Relaxed crystal structures

Ti7O6N3 (P-31m), relaxed in r2SCAN:
{"group": "P-31m", "cell": {"a": 5.145, "c": 7.11}, "sites": [["Ti", "1a", 0, 0, 0], ["O", "6k", 0.3155, 0, 0.1723], ["Ti", "6k", 0.6485, 0, 0.3316], ["N", "1b", 0, 0, 0.5], ["N", "2d", "1/3", "2/3", 0.5]]}

Ti15O14N7 (P-3), relaxed in r2SCAN:
{"group": "P-3", "cell": {"a": 7.886, "c": 7.101}, "sites": [["Ti", "1a", 0, 0, 0], ["O", "6g", 0.1812, 0.2255, 0.1695], ["O", "6g", 0.6202, 0.5238, 0.1927], ["O", "2d", "1/3", "2/3", 0.1951], ["Ti", "6g", 0.7991, 0.7529, 0.329], ["Ti", "6g", 0.3677, 0.4637, 0.3221], ["Ti", "2d", "2/3", "1/3", 0.3238], ["N", "1b", 0, 0, 0.5], ["N", "6g", 0.2882, 0.8576, 0.5006]]}

Ti29O14N21 (R-3), relaxed in r2SCAN:
{"group": "R-3", "cell": {"a": 7.903, "c": 35.903}, "sites": [["Ti", "3a", 0, 0, 0], ["O", "18f", 0.8203, 0.7752, 0.0335], ["O", "18f", 0.3828, 0.4767, 0.0379], ["O", "6c", 0, 0, 0.2954], ["Ti", "18f", 0.1983, 0.2476, 0.0659], ["Ti", "18f", 0.6309, 0.5354, 0.0625], ["Ti", "6c", 0, 0, 0.3972], ["N", "6c", 0, 0, 0.0987], ["N", "18f", 0.289, 0.8594, 0.0982], ["N", "18f", 0.7146, 0.145, 0.0982], ["Ti", "18f", 0.8049, 0.7635, 0.1336], ["Ti", "18f", 0.3791, 0.4732, 0.1317], ["Ti", "6c", 0, 0, 0.201], ["N", "3b", 0, 0, 0.5], ["N", "18f", 0.1915, 0.2381, 0.1669]]}

Ti9N11 (P4/mmm), relaxed in r2SCAN:
{"group": "P4/mmm", "cell": {"a": 2.978, "c": 22.33}, "sites": [["Ti", "1a", 0, 0, 0], ["N", "1c", 0.5, 0.5, 0], ["Ti", "2h", 0.5, 0.5, 0.0949], ["N", "2g", 0, 0, 0.095], ["Ti", "2g", 0, 0, 0.1896], ["N", "2h", 0.5, 0.5, 0.19], ["Ti", "2h", 0.5, 0.5, 0.2859], ["N", "2g", 0, 0, 0.2855], ["Ti", "2g", 0, 0, 0.3804], ["N", "2h", 0.5, 0.5, 0.3783], ["N", "2g", 0, 0, 0.4748]]}

Ti19N20 (P4/mmm), relaxed in r2SCAN:
{"group": "P4/mmm", "cell": {"a": 4.221, "c": 43.488}, "sites": [["Ti", "2f", 0, 0.5, 0], ["N", "1a", 0, 0, 0], ["N", "1c", 0.5, 0.5, 0], ["Ti", "2g", 0, 0, 0.0487], ["Ti", "2h", 0.5, 0.5, 0.0486], ["N", "4i", 0, 0.5, 0.0487], ["Ti", "4i", 0, 0.5, 0.0975], ["N", "2g", 0, 0, 0.0973], ["N", "2h", 0.5, 0.5, 0.0974], ["Ti", "2g", 0, 0, 0.1458], ["Ti", "2h", 0.5, 0.5, 0.1462], ["N", "4i", 0, 0.5, 0.1462], ["Ti", "4i", 0, 0.5, 0.1949], ["N", "2g", 0, 0, 0.1949], ["N", "2h", 0.5, 0.5, 0.1948], ["Ti", "2g", 0, 0, 0.2441], ["Ti", "2h", 0.5, 0.5, 0.2434], ["N", "4i", 0, 0.5, 0.2434], ["Ti", "4i", 0, 0.5, 0.292], ["N", "2g", 0, 0, 0.2924], ["N", "2h", 0.5, 0.5, 0.2925], ["Ti", "2g", 0, 0, 0.3405], ["Ti", "2h", 0.5, 0.5, 0.3416], ["N", "4i", 0, 0.5, 0.3408], ["Ti", "4i", 0, 0.5, 0.3897], ["N", "2g", 0, 0, 0.3896], ["N", "2h", 0.5, 0.5, 0.3901], ["Ti", "2g", 0, 0, 0.439], ["Ti", "2h", 0.5, 0.5, 0.4355], ["N", "4i", 0, 0.5, 0.4385], ["N", "2g", 0, 0, 0.487]]}

Ti10ON10 (P4/mmm), relaxed in r2SCAN:
{"group": "P4/mmm", "cell": {"a": 4.158, "c": 12.866}, "sites": [["Ti", "1a", 0, 0, 0], ["Ti", "1c", 0.5, 0.5, 0], ["Ti", "2g", 0, 0, 0.3591], ["Ti", "2h", 0.5, 0.5, 0.3223], ["Ti", "4i", 0, 0.5, 0.1685], ["O", "1b", 0, 0, 0.5], ["N", "2f", 0, 0.5, 0], ["N", "2g", 0, 0, 0.1677], ["N", "2h", 0.5, 0.5, 0.1652], ["N", "4i", 0, 0.5, 0.3327]]}

Ti15O14N7 (R3), relaxed in r2SCAN:
{"group": "R3", "cell": {"a": 7.905, "c": 22.616}, "sites": [["N", "3a", 0, 0, 0], ["N", "9b", 0.2894, 0.8623, 0.0003], ["N", "9b", 0.7132, 0.1446, 0.0009], ["Ti", "9b", 0.1978, 0.2524, 0.0524], ["Ti", "9b", 0.626, 0.5328, 0.0583], ["Ti", "3a", 0, 0, 0.3856], ["O", "9b", 0.8189, 0.7716, 0.1058], ["O", "9b", 0.3856, 0.4749, 0.0977], ["O", "3a", 0, 0, 0.7634], ["Ti", "3a", 0, 0, 0.1472], ["O", "3a", 0, 0, 0.2297], ["Ti", "9b", 0.8021, 0.7678, 0.9434], ["Ti", "9b", 0.3831, 0.4739, 0.9505], ["Ti", "3a", 0, 0, 0.6064], ["O", "9b", 0.1939, 0.238, 0.9036], ["O", "9b", 0.6233, 0.523, 0.9032]]}

Ti5N6 (Cmmm), relaxed in r2SCAN:
{"group": "Cmmm", "cell": {"a": 5.885, "b": 5.925, "c": 12.559}, "sites": [["Ti", "4g", 0.2478, 0, 0], ["N", "4i", 0, 0.2503, 0], ["Ti", "8n", 0, 0.2517, 0.1697], ["N", "8o", 0.2488, 0, 0.1719], ["Ti", "8o", 0.2475, 0, 0.35], ["N", "8n", 0, 0.2581, 0.3337], ["N", "4h", 0.1098, 0, 0.5]]}

Ti3N4 (P-3m1), relaxed in r2SCAN:
{"group": "P-3m1", "cell": {"a": 3.009, "c": 17.013}, "sites": [["Ti", "1a", 0, 0, 0], ["N", "2d", "1/3", "2/3", 0.0663], ["N", "2d", "1/3", "2/3", 0.1469], ["Ti", "2d", "2/3", "1/3", 0.2141], ["N", "2c", 0, 0, 0.2848], ["Ti", "2d", "1/3", "2/3", 0.3568], ["N", "2d", "2/3", "1/3", 0.429], ["Ti", "1b", 0, 0, 0.5]]}

Ti39N41 (P-3m1), relaxed in r2SCAN:
{"group": "P-3m1", "cell": {"a": 2.994, "c": 97.735}, "sites": [["N", "1a", 0, 0, 0], ["Ti", "2d", "1/3", "2/3", 0.0125], ["N", "2d", "2/3", "1/3", 0.0242], ["N", "2d", "2/3", "1/3", 0.0383], ["Ti", "2c", 0, 0, 0.0499], ["N", "2d", "1/3", "2/3", 0.0624], ["Ti", "2d", "2/3", "1/3", 0.0749], ["N", "2c", 0, 0, 0.0875], ["Ti", "2d", "1/3", "2/3", 0.1], ["N", "2d", "2/3", "1/3", 0.1124], ["Ti", "2c", 0, 0, 0.1249], ["N", "2d", "1/3", "2/3", 0.1374], ["Ti", "2d", "2/3", "1/3", 0.15], ["N", "2c", 0, 0, 0.1624], ["Ti", "2d", "1/3", "2/3", 0.1749], ["N", "2d", "2/3", "1/3", 0.1875], ["Ti", "2c", 0, 0, 0.2], ["N", "2d", "1/3", "2/3", 0.2124], ["Ti", "2d", "2/3", "1/3", 0.2249], ["N", "2c", 0, 0, 0.2374], ["Ti", "2d", "1/3", "2/3", 0.25], ["N", "2d", "2/3", "1/3", 0.2625], ["Ti", "2c", 0, 0, 0.2749], ["N", "2d", "1/3", "2/3", 0.2875], ["Ti", "2d", "2/3", "1/3", 0.3], ["N", "2c", 0, 0, 0.3125], ["Ti", "2d", "1/3", "2/3", 0.325], ["N", "2d", "2/3", "1/3", 0.3375], ["Ti", "2c", 0, 0, 0.35], ["N", "2d", "1/3", "2/3", 0.3625], ["Ti", "2d", "2/3", "1/3", 0.375], ["N", "2c", 0, 0, 0.3875], ["Ti", "2d", "1/3", "2/3", 0.4], ["N", "2d", "2/3", "1/3", 0.4125], ["Ti", "2c", 0, 0, 0.425], ["N", "2d", "1/3", "2/3", 0.4375], ["Ti", "2d", "2/3", "1/3", 0.45], ["N", "2c", 0, 0, 0.4625], ["Ti", "2d", "1/3", "2/3", 0.475], ["N", "2d", "2/3", "1/3", 0.4875], ["Ti", "1b", 0, 0, 0.5]]}

Ti7N8 (P-3m1), relaxed in r2SCAN:
{"group": "P-3m1", "cell": {"a": 2.989, "c": 18.576}, "sites": [["N", "2c", 0, 0, 0.0375], ["Ti", "2d", "1/3", "2/3", 0.0967], ["N", "2d", "2/3", "1/3", 0.168], ["Ti", "2d", "1/3", "2/3", 0.2374], ["N", "2c", 0, 0, 0.3025], ["Ti", "2d", "2/3", "1/3", 0.3679], ["N", "2d", "1/3", "2/3", 0.4343], ["Ti", "1b", 0, 0, 0.5]]}

Ti19N20 (Cmmm), relaxed in r2SCAN:
{"group": "Cmmm", "cell": {"a": 5.959, "b": 5.974, "c": 42.139}, "sites": [["Ti", "4i", 0, 0.2499, 0], ["N", "4g", 0.2501, 0, 0], ["Ti", "8o", 0.25, 0, 0.0503], ["N", "8n", 0, 0.25, 0.0502], ["Ti", "8n", 0, 0.2501, 0.1004], ["N", "8o", 0.25, 0, 0.1006], ["Ti", "8o", 0.2499, 0, 0.1509], ["N", "8n", 0, 0.2501, 0.1508], ["Ti", "8n", 0, 0.25, 0.2012], ["N", "8o", 0.25, 0, 0.201], ["Ti", "8o", 0.2502, 0, 0.2512], ["N", "8n", 0, 0.2499, 0.2515], ["Ti", "8n", 0, 0.2499, 0.3018], ["N", "8o", 0.2502, 0, 0.3016], ["Ti", "8o", 0.2488, 0, 0.3518], ["N", "8n", 0, 0.2501, 0.3519], ["Ti", "8n", 0, 0.2519, 0.4024], ["N", "8o", 0.2484, 0, 0.4029], ["Ti", "8o", 0.2484, 0, 0.4549], ["N", "8n", 0, 0.2592, 0.4509], ["N", "4h", 0.1071, 0, 0.5]]}

Ti19N20 (Pmmm), relaxed in r2SCAN:
{"group": "Pmmm", "cell": {"a": 5.96, "b": 2.984, "c": 42.15}, "sites": [["Ti", "1e", 0, 0.5, 0], ["Ti", "1f", 0.5, 0.5, 0], ["N", "2i", 0.25, 0, 0], ["Ti", "4w", 0.2499, 0, 0.0502], ["N", "2r", 0, 0.5, 0.0503], ["N", "2t", 0.5, 0.5, 0.0503], ["N", "4w", 0.25, 0, 0.1006], ["Ti", "2r", 0, 0.5, 0.1005], ["Ti", "2t", 0.5, 0.5, 0.1005], ["Ti", "4w", 0.25, 0, 0.1509], ["N", "2r", 0, 0.5, 0.1508], ["N", "2t", 0.5, 0.5, 0.1508], ["N", "4w", 0.25, 0, 0.201], ["Ti", "2r", 0, 0.5, 0.2012], ["Ti", "2t", 0.5, 0.5, 0.2012], ["Ti", "4w", 0.2499, 0, 0.2512], ["N", "2r", 0, 0.5, 0.2513], ["N", "2t", 0.5, 0.5, 0.2515], ["N", "4w", 0.2501, 0, 0.3016], ["Ti", "2r", 0, 0.5, 0.3015], ["Ti", "2t", 0.5, 0.5, 0.3019], ["Ti", "4w", 0.2501, 0, 0.3519], ["N", "2r", 0, 0.5, 0.3515], ["N", "2t", 0.5, 0.5, 0.352], ["N", "4w", 0.2509, 0, 0.4029], ["Ti", "2r", 0, 0.5, 0.4023], ["Ti", "2t", 0.5, 0.5, 0.4021], ["Ti", "4w", 0.2485, 0, 0.4549], ["N", "2r", 0, 0.5, 0.4488], ["N", "2t", 0.5, 0.5, 0.4542], ["N", "2j", 0.1064, 0, 0.5]]}

Ti29N31 (P4/mmm), relaxed in r2SCAN:
{"group": "P4/mmm", "cell": {"a": 2.988, "c": 64.64}, "sites": [["Ti", "1a", 0, 0, 0], ["N", "1c", 0.5, 0.5, 0], ["Ti", "2h", 0.5, 0.5, 0.0327], ["N", "2g", 0, 0, 0.0328], ["Ti", "2g", 0, 0, 0.0655], ["N", "2h", 0.5, 0.5, 0.0655], ["Ti", "2h", 0.5, 0.5, 0.0982], ["N", "2g", 0, 0, 0.0983], ["Ti", "2g", 0, 0, 0.131], ["N", "2h", 0.5, 0.5, 0.131], ["Ti", "2h", 0.5, 0.5, 0.1638], ["N", "2g", 0, 0, 0.1638], ["Ti", "2g", 0, 0, 0.1965], ["N", "2h", 0.5, 0.5, 0.1965], ["Ti", "2h", 0.5, 0.5, 0.2293], ["N", "2g", 0, 0, 0.2293], ["Ti", "2g", 0, 0, 0.262], ["N", "2h", 0.5, 0.5, 0.262], ["Ti", "2h", 0.5, 0.5, 0.2948], ["N", "2g", 0, 0, 0.2948], ["Ti", "2g", 0, 0, 0.3276], ["N", "2h", 0.5, 0.5, 0.3275], ["Ti", "2h", 0.5, 0.5, 0.3603], ["N", "2g", 0, 0, 0.3603], ["Ti", "2g", 0, 0, 0.393], ["N", "2h", 0.5, 0.5, 0.3931], ["Ti", "2h", 0.5, 0.5, 0.4261], ["N", "2g", 0, 0, 0.426], ["Ti", "2g", 0, 0, 0.4586], ["N", "2h", 0.5, 0.5, 0.4581], ["N", "2g", 0, 0, 0.4913]]}

Ti19N20 (I4/m), relaxed in r2SCAN:
{"group": "I4/m", "cell": {"a": 9.436, "c": 8.447}, "sites": [["Ti", "2b", 0, 0, 0.5], ["Ti", "8h", 0.2929, 0.0973, 0], ["Ti", "8h", 0.4056, 0.7935, 0], ["Ti", "16i", 0.1953, 0.9013, 0.2418], ["Ti", "4d", 0, 0.5, 0.25], ["N", "8h", 0.2068, 0.8967, 0], ["N", "4c", 0, 0.5, 0], ["N", "8h", 0.3976, 0.3004, 0], ["N", "4e", 0, 0, 0.2548], ["N", "16i", 0.3004, 0.0999, 0.2503]]}

Ti19N20 (P-1), relaxed in r2SCAN:
{"group": "P-1", "cell": {"a": 6.672, "b": 7.901, "c": 7.898, "alpha": 110.97, "beta": 104.72, "gamma": 85.11}, "sites": [["N", "2i", 0.0251, 0.2842, 0.1793], ["Ti", "2i", 0.0525, 0.558, 0.3564], ["N", "2i", 0.0757, 0.8275, 0.5269], ["Ti", "2i", 0.099, 0.0946, 0.7064], ["N", "2i", 0.1258, 0.3751, 0.8745], ["Ti", "2i", 0.1453, 0.6579, 0.0505], ["N", "2i", 0.1778, 0.9217, 0.233], ["Ti", "2i", 0.192, 0.1945, 0.3888], ["N", "2i", 0.2252, 0.4748, 0.5752], ["Ti", "2i", 0.2442, 0.7566, 0.76], ["N", "2i", 0.2842, 0.0265, 0.9223], ["Ti", "2i", 0.2937, 0.2928, 0.099], ["N", "2i", 0.3242, 0.5756, 0.2744], ["Ti", "2i", 0.3557, 0.8497, 0.4594], ["N", "2i", 0.3755, 0.1254, 0.6254], ["Ti", "2i", 0.4006, 0.3988, 0.7988], ["N", "2i", 0.4251, 0.6748, 0.9759], ["Ti", "2i", 0.4317, 0.9506, 0.1462], ["N", "2i", 0.4731, 0.2254, 0.3219], ["Ti", "1h", 0.5, 0.5, 0.5]]}

Ti29N31 (P-1), relaxed in r2SCAN:
{"group": "P-1", "cell": {"a": 7.305, "b": 9.89, "c": 9.896, "alpha": 114.19, "beta": 104.31, "gamma": 104.23}, "sites": [["Ti", "1a", 0, 0, 0], ["N", "2i", 0.2431, 0.1948, 0.0329], ["Ti", "2i", 0.4984, 0.3902, 0.0716], ["N", "2i", 0.7186, 0.5819, 0.0912], ["Ti", "2i", 0.9682, 0.7723, 0.1368], ["N", "2i", 0.2077, 0.9634, 0.1589], ["Ti", "2i", 0.449, 0.1576, 0.1941], ["N", "2i", 0.688, 0.3497, 0.227], ["N", "2i", 0.1849, 0.748, 0.291], ["Ti", "2i", 0.4247, 0.9377, 0.3226], ["N", "2i", 0.6641, 0.1315, 0.3559], ["Ti", "2i", 0.9051, 0.3291, 0.3909], ["N", "2i", 0.1519, 0.5148, 0.4243], ["Ti", "2i", 0.3744, 0.7047, 0.4461], ["N", "2i", 0.628, 0.903, 0.484], ["Ti", "2i", 0.8772, 0.105, 0.5187], ["N", "2i", 0.1171, 0.286, 0.5425], ["Ti", "2i", 0.3512, 0.4799, 0.5854], ["N", "2i", 0.5961, 0.6772, 0.6125], ["Ti", "2i", 0.8375, 0.8757, 0.6489], ["N", "2i", 0.0814, 0.0636, 0.676], ["Ti", "2i", 0.3178, 0.263, 0.7126], ["N", "2i", 0.5664, 0.4515, 0.7435], ["Ti", "2i", 0.8109, 0.6404, 0.7728], ["N", "2i", 0.0469, 0.8377, 0.8054], ["Ti", "2i", 0.2905, 0.0314, 0.8399], ["N", "2i", 0.5328, 0.2264, 0.8716], ["Ti", "2i", 0.7819, 0.426, 0.9088], ["N", "2i", 0.0137, 0.6166, 0.9411], ["Ti", "2i", 0.2491, 0.7965, 0.9633], ["N", "1d", 0.5, 0, 0]]}

Ti29N31 (P-1), relaxed in r2SCAN:
{"group": "P-1", "cell": {"a": 6.667, "b": 6.668, "c": 13.984, "alpha": 89.93, "beta": 79.04, "gamma": 107.39}, "sites": [["Ti", "1a", 0, 0, 0], ["N", "2i", 0.3214, 0.0963, 0.0157], ["Ti", "2i", 0.6393, 0.1998, 0.0362], ["N", "2i", 0.9681, 0.2896, 0.048], ["Ti", "2i", 0.2924, 0.3839, 0.0727], ["N", "2i", 0.6169, 0.4854, 0.0757], ["Ti", "2i", 0.9273, 0.5724, 0.1005], ["N", "2i", 0.2574, 0.6779, 0.1128], ["Ti", "2i", 0.5793, 0.7557, 0.1291], ["N", "2i", 0.9039, 0.8718, 0.1445], ["Ti", "2i", 0.2345, 0.9743, 0.1639], ["N", "2i", 0.5469, 0.0554, 0.1749], ["Ti", "2i", 0.8526, 0.1621, 0.195], ["N", "2i", 0.183, 0.2538, 0.2099], ["N", "2i", 0.85, 0.4561, 0.2419], ["Ti", "2i", 0.1787, 0.546, 0.2577], ["N", "2i", 0.4857, 0.656, 0.2756], ["Ti", "2i", 0.7969, 0.7337, 0.2872], ["N", "2i", 0.1287, 0.8385, 0.3065], ["Ti", "2i", 0.4538, 0.9549, 0.3203], ["N", "2i", 0.7765, 0.0344, 0.3373], ["Ti", "2i", 0.1077, 0.1392, 0.3505], ["N", "2i", 0.4154, 0.2244, 0.3762], ["Ti", "2i", 0.738, 0.3276, 0.3816], ["N", "2i", 0.0635, 0.4205, 0.4038], ["Ti", "2i", 0.392, 0.513, 0.4153], ["N", "2i", 0.7115, 0.6144, 0.4354], ["Ti", "2i", 0.0354, 0.7132, 0.4502], ["N", "2i", 0.3548, 0.8075, 0.4675], ["Ti", "2i", 0.6775, 0.9053, 0.4782], ["N", "1b", 0, 0, 0.5]]}
